Relaxed structures from a DFT study of C2H4 adsorbed on hydroxylated hexagonal La2O3(0001), with 10.0 OH per nm²

They can include metastable forms and reference structures, such as a clean host or a free molecule. Learned potentials proposed many of the starting structures, and made any amorphous part.

A slab (C2H16La36O60), relaxed in r2SCAN+rVV10 with the first 45 atoms held:
114
Lattice="11.7859 0 0 -5.893 10.2069 0 0 0 33" pbc="T T F"
O 1.963 1.134 5
O 5.891 1.134 5
O 9.82 1.134 5
O -0.001 4.536 5
O 3.927 4.536 5
O 7.856 4.536 5
O -1.966 7.938 5
O 1.963 7.938 5
O 5.891 7.938 5
La -0.001 2.267 5.603
La 3.928 2.267 5.603
La 7.856 2.267 5.603
La -1.965 5.67 5.603
La 1.963 5.67 5.603
La 5.892 5.67 5.603
La -3.93 9.072 5.603
La -0.001 9.072 5.603
La 3.928 9.072 5.603
O 3.926 0 7.106
O 7.855 0 7.106
O 11.784 0 7.106
O 1.962 3.402 7.106
O 5.891 3.402 7.106
O 9.82 3.402 7.106
O -0.002 6.805 7.106
O 3.926 6.805 7.106
O 7.855 6.805 7.106
La 1.96 1.131 8.585
La 5.888 1.131 8.585
La 9.817 1.131 8.585
La -0.005 4.533 8.585
La 3.924 4.533 8.585
La 7.853 4.533 8.585
La -1.969 7.936 8.585
La 1.96 7.936 8.585
La 5.888 7.936 8.585
O -0.004 2.265 9.241
O 3.924 2.265 9.241
O 7.853 2.265 9.241
O -1.968 5.668 9.241
O 1.96 5.668 9.241
O 5.889 5.668 9.241
O -3.933 9.07 9.241
O -0.004 9.07 9.241
O 3.924 9.07 9.241
O 5.88 1.046 11.012
O 1.893 1.162 11.046
O 9.89 1.181 11.042
O 5.887 7.933 10.963
O 3.974 4.571 11.099
O 7.781 4.577 11.081
O -1.921 7.878 11.121
O 1.939 7.899 11.132
O 0.001 4.566 11.261
La 3.912 2.216 11.679
La 7.851 2.222 11.678
La 5.885 5.782 11.74
La -3.964 9.076 11.747
La -0.002 9.068 11.656
La 3.985 9.112 11.741
La -0.003 2.251 11.791
La -2.066 5.631 11.757
La 2.05 5.64 11.763
O 5.864 2.784 13.201
O 6.013 9.869 13.245
O 2.526 3.187 13.346
O 9.175 3.26 13.336
O -4.051 7.141 13.305
O 4.041 7.293 13.312
O 3.639 0.135 13.41
O 8.143 0.234 13.387
H 5.868 3.651 13.68
O 0.039 8.65 13.986
O -1.679 5.843 14.139
O 1.747 5.788 14.162
O -0.092 2.375 14.314
O 5.832 5.188 14.259
La 5.897 0.764 14.739
La 1.932 1.296 14.703
La 5.891 7.836 14.74
La 9.645 1.415 14.83
La 8.054 4.707 14.821
La 3.684 4.566 14.913
La -2.004 8.008 14.926
La 2.106 7.993 14.881
La -0.006 4.632 15.185
O 4.146 2.208 15.708
O 7.402 2.476 15.725
O 4.344 9.459 15.809
O -4.085 9.394 15.883
O 3.898 6.637 16.237
O 7.901 6.644 16.324
O 0.061 6.884 16.287
O 1.804 3.502 16.395
O -1.916 3.605 16.382
O 1.68 9.906 16.398
H 7.537 2.125 16.613
H 3.791 9.428 16.601
O -1.113 9.649 16.557
H 4.201 2.288 16.666
H -4.096 8.941 16.731
H 0.933 9.751 16.995
H -1.85 10.115 16.962
H -0.039 7.375 17.108
H 3.933 6.894 17.161
H 2.018 3.329 17.314
H 9.63 3.562 17.31
H 5.783 5.127 17.26
H 7.978 6.577 17.279
C 5.568 4.342 17.981
H 6.365 3.64 18.197
H 3.58 4.943 18.341
C 4.38 4.247 18.568
H 4.167 3.47 19.295

A slab (C2H16La36O60), relaxed in r2SCAN+rVV10 with the first 45 atoms held:
114
Lattice="11.7859 0 0 -5.893 10.2069 0 0 0 33" pbc="T T F"
O 1.963 1.134 5
O 5.891 1.134 5
O 9.82 1.134 5
O -0.001 4.536 5
O 3.927 4.536 5
O 7.856 4.536 5
O -1.966 7.938 5
O 1.963 7.938 5
O 5.891 7.938 5
La -0.001 2.267 5.603
La 3.928 2.267 5.603
La 7.856 2.267 5.603
La -1.965 5.67 5.603
La 1.963 5.67 5.603
La 5.892 5.67 5.603
La -3.93 9.072 5.603
La -0.001 9.072 5.603
La 3.928 9.072 5.603
O 3.926 0 7.106
O 7.855 0 7.106
O 11.784 0 7.106
O 1.962 3.402 7.106
O 5.891 3.402 7.106
O 9.82 3.402 7.106
O -0.002 6.805 7.106
O 3.926 6.805 7.106
O 7.855 6.805 7.106
La 1.96 1.131 8.585
La 5.888 1.131 8.585
La 9.817 1.131 8.585
La -0.005 4.533 8.585
La 3.924 4.533 8.585
La 7.853 4.533 8.585
La -1.969 7.936 8.585
La 1.96 7.936 8.585
La 5.888 7.936 8.585
O -0.004 2.265 9.241
O 3.924 2.265 9.241
O 7.853 2.265 9.241
O -1.968 5.668 9.241
O 1.96 5.668 9.241
O 5.889 5.668 9.241
O -3.933 9.07 9.241
O -0.004 9.07 9.241
O 3.924 9.07 9.241
O 5.88 1.05 11.013
O 1.889 1.156 11.039
O 9.892 1.179 11.043
O 5.886 7.932 10.964
O 3.971 4.571 11.108
O 7.781 4.577 11.081
O -1.915 7.881 11.118
O 1.942 7.907 11.131
O -0.002 4.559 11.247
La 3.903 2.214 11.677
La 7.855 2.223 11.682
La -2.06 5.633 11.747
La 2.038 5.643 11.748
La 5.886 5.78 11.737
La -3.961 9.073 11.747
La 0 9.074 11.658
La 3.99 9.113 11.746
La 0 2.25 11.802
O 5.849 2.795 13.195
O 6.036 9.863 13.243
O 2.467 3.18 13.316
O 9.193 3.27 13.33
O -4.045 7.129 13.308
O 4.045 7.288 13.323
O 3.634 0.138 13.408
O 8.145 0.253 13.391
H 5.877 3.655 13.685
O 0.045 8.675 13.993
O 1.726 5.806 14.135
O -1.651 5.867 14.12
O -0.104 2.356 14.349
O 5.84 5.194 14.261
La 5.895 0.784 14.749
La 1.923 1.282 14.702
La 5.897 7.828 14.747
La 8.073 4.747 14.792
La 9.617 1.428 14.861
La 3.67 4.581 14.852
La -1.986 8.021 14.931
La 2.106 8 14.889
La -0.003 4.627 15.172
O 4.141 2.243 15.685
O 7.394 2.519 15.694
O 4.346 9.455 15.784
O -4.078 9.394 15.893
O 3.88 6.612 16.232
O 7.928 6.668 16.328
O 0.065 6.89 16.282
O -1.93 3.642 16.386
O 1.844 3.558 16.399
O 1.68 9.925 16.387
H 4.04 2.297 16.64
H 7.524 2.312 16.626
H 3.847 9.389 16.608
O -1.117 9.684 16.565
H -4.076 8.882 16.708
H 5.884 4.293 16.949
H 0.943 9.776 16.997
H -1.875 10.112 16.972
H -0.026 7.344 17.125
H 3.841 6.697 17.187
H 2.001 3.497 17.344
H 9.608 3.639 17.313
H 7.983 6.511 17.275
C 5.695 4.268 18.018
H 5.761 2.164 18.174
H 5.571 5.223 18.515
C 5.633 3.118 18.678
H 5.455 3.083 19.747

A slab (C2H16La36O60), relaxed in r2SCAN+rVV10 with the first 45 atoms held:
114
Lattice="11.7859 0 0 -5.893 10.2069 0 0 0 33" pbc="T T F"
O 1.963 1.134 5
O 5.891 1.134 5
O 9.82 1.134 5
O -0.001 4.536 5
O 3.927 4.536 5
O 7.856 4.536 5
O -1.966 7.938 5
O 1.963 7.938 5
O 5.891 7.938 5
La -0.001 2.267 5.603
La 3.928 2.267 5.603
La 7.856 2.267 5.603
La -1.965 5.67 5.603
La 1.963 5.67 5.603
La 5.892 5.67 5.603
La -3.93 9.072 5.603
La -0.001 9.072 5.603
La 3.928 9.072 5.603
O 3.926 0 7.106
O 7.855 0 7.106
O 11.784 0 7.106
O 1.962 3.402 7.106
O 5.891 3.402 7.106
O 9.82 3.402 7.106
O -0.002 6.805 7.106
O 3.926 6.805 7.106
O 7.855 6.805 7.106
La 1.96 1.131 8.585
La 5.888 1.131 8.585
La 9.817 1.131 8.585
La -0.005 4.533 8.585
La 3.924 4.533 8.585
La 7.853 4.533 8.585
La -1.969 7.936 8.585
La 1.96 7.936 8.585
La 5.888 7.936 8.585
O -0.004 2.265 9.241
O 3.924 2.265 9.241
O 7.853 2.265 9.241
O -1.968 5.668 9.241
O 1.96 5.668 9.241
O 5.889 5.668 9.241
O -3.933 9.07 9.241
O -0.004 9.07 9.241
O 3.924 9.07 9.241
O 5.879 1.049 11.013
O 1.889 1.155 11.039
O 9.892 1.179 11.044
O 5.885 7.931 10.964
O 3.971 4.571 11.108
O 7.781 4.577 11.081
O -1.915 7.879 11.118
O 1.942 7.906 11.131
O -0.003 4.559 11.248
La 3.902 2.213 11.676
La 7.854 2.223 11.682
La -2.061 5.633 11.749
La 2.037 5.643 11.749
La 5.886 5.78 11.737
La -3.961 9.072 11.747
La 0 9.072 11.658
La 3.989 9.113 11.747
La 0.001 2.25 11.801
O 5.848 2.793 13.194
O 6.036 9.863 13.243
O 2.463 3.179 13.312
O 9.186 3.267 13.335
O -4.045 7.128 13.309
O 4.043 7.288 13.324
O 3.634 0.134 13.405
O 8.143 0.252 13.391
H 5.875 3.654 13.683
O 0.045 8.669 13.993
O 1.726 5.803 14.138
O -1.655 5.862 14.125
O -0.108 2.356 14.349
O 5.839 5.193 14.257
La 5.893 0.78 14.745
La 1.919 1.28 14.698
La 5.896 7.824 14.748
La 8.069 4.742 14.798
La 9.615 1.427 14.862
La 3.669 4.577 14.851
La -1.987 8.017 14.932
La 2.106 7.997 14.891
La -0.003 4.625 15.176
O 4.133 2.234 15.671
O 7.384 2.518 15.707
O 4.343 9.451 15.785
O -4.077 9.392 15.893
O 3.885 6.604 16.233
O 7.921 6.663 16.329
O 0.064 6.889 16.284
O -1.931 3.636 16.387
O 1.843 3.556 16.398
O 1.677 9.924 16.387
H 4.053 2.289 16.628
H 7.518 2.288 16.633
H 3.845 9.389 16.609
O -1.118 9.684 16.565
H -4.079 8.887 16.712
H 0.939 9.772 16.995
H -1.88 10.111 16.966
H 5.84 4.147 17.061
H -0.027 7.343 17.127
H 3.852 6.702 17.188
H 2.021 3.481 17.338
H 9.608 3.628 17.315
H 7.974 6.521 17.279
C 5.572 4.067 18.111
H 5.704 1.959 18.178
H 5.377 4.991 18.642
C 5.504 2.885 18.712
H 5.25 2.793 19.762

A slab (C2H16La36O60), relaxed in r2SCAN+rVV10 with the first 45 atoms held:
114
Lattice="11.7859 0 0 -5.893 10.2069 0 0 0 33" pbc="T T F"
O 1.963 1.134 5
O 5.891 1.134 5
O 9.82 1.134 5
O -0.001 4.536 5
O 3.927 4.536 5
O 7.856 4.536 5
O -1.966 7.938 5
O 1.963 7.938 5
O 5.891 7.938 5
La -0.001 2.267 5.603
La 3.928 2.267 5.603
La 7.856 2.267 5.603
La -1.965 5.67 5.603
La 1.963 5.67 5.603
La 5.892 5.67 5.603
La -3.93 9.072 5.603
La -0.001 9.072 5.603
La 3.928 9.072 5.603
O 3.926 0 7.106
O 7.855 0 7.106
O 11.784 0 7.106
O 1.962 3.402 7.106
O 5.891 3.402 7.106
O 9.82 3.402 7.106
O -0.002 6.805 7.106
O 3.926 6.805 7.106
O 7.855 6.805 7.106
La 1.96 1.131 8.585
La 5.888 1.131 8.585
La 9.817 1.131 8.585
La -0.005 4.533 8.585
La 3.924 4.533 8.585
La 7.853 4.533 8.585
La -1.969 7.936 8.585
La 1.96 7.936 8.585
La 5.888 7.936 8.585
O -0.004 2.265 9.241
O 3.924 2.265 9.241
O 7.853 2.265 9.241
O -1.968 5.668 9.241
O 1.96 5.668 9.241
O 5.889 5.668 9.241
O -3.933 9.07 9.241
O -0.004 9.07 9.241
O 3.924 9.07 9.241
O 5.88 1.05 11.012
O 1.889 1.156 11.039
O 9.892 1.179 11.043
O 5.885 7.932 10.964
O 3.971 4.571 11.108
O 7.781 4.577 11.081
O -1.915 7.881 11.118
O 1.942 7.907 11.131
O -0.002 4.559 11.247
La 3.903 2.214 11.677
La 7.854 2.223 11.682
La -2.06 5.633 11.747
La 2.038 5.643 11.748
La 5.886 5.78 11.737
La -3.961 9.072 11.747
La 0 9.074 11.658
La 3.99 9.114 11.746
La 0 2.25 11.802
O 5.848 2.794 13.195
O 6.036 9.863 13.243
O 2.466 3.18 13.316
O 9.192 3.27 13.331
O -4.045 7.129 13.308
O 4.045 7.288 13.323
O 3.634 0.137 13.408
O 8.145 0.254 13.391
H 5.877 3.654 13.685
O 0.045 8.675 13.993
O 1.726 5.806 14.135
O -1.651 5.867 14.12
O -0.105 2.356 14.35
O 5.84 5.194 14.26
La 1.921 1.282 14.701
La 5.897 7.828 14.747
La 5.894 0.784 14.75
La 8.073 4.747 14.793
La 9.616 1.428 14.862
La 3.669 4.581 14.852
La -1.986 8.021 14.931
La 2.106 8.001 14.889
La -0.003 4.627 15.172
O 4.14 2.243 15.685
O 7.392 2.52 15.695
O 4.346 9.455 15.784
O -4.078 9.394 15.893
O 3.879 6.613 16.231
O 7.928 6.669 16.328
O 0.065 6.89 16.282
O -1.93 3.643 16.386
O 1.845 3.558 16.399
O 1.68 9.926 16.386
H 4.033 2.298 16.639
H 7.521 2.313 16.627
H 3.846 9.39 16.608
O -1.117 9.684 16.564
H -4.076 8.88 16.707
H 5.884 4.308 16.937
H 0.944 9.776 16.998
H -1.876 10.111 16.972
H -0.026 7.345 17.124
H 3.838 6.696 17.187
H 1.999 3.5 17.345
H 9.608 3.64 17.314
H 7.986 6.51 17.275
C 5.693 4.293 18.006
H 5.743 2.19 18.18
H 5.577 5.254 18.494
C 5.621 3.15 18.676
H 5.442 3.125 19.745
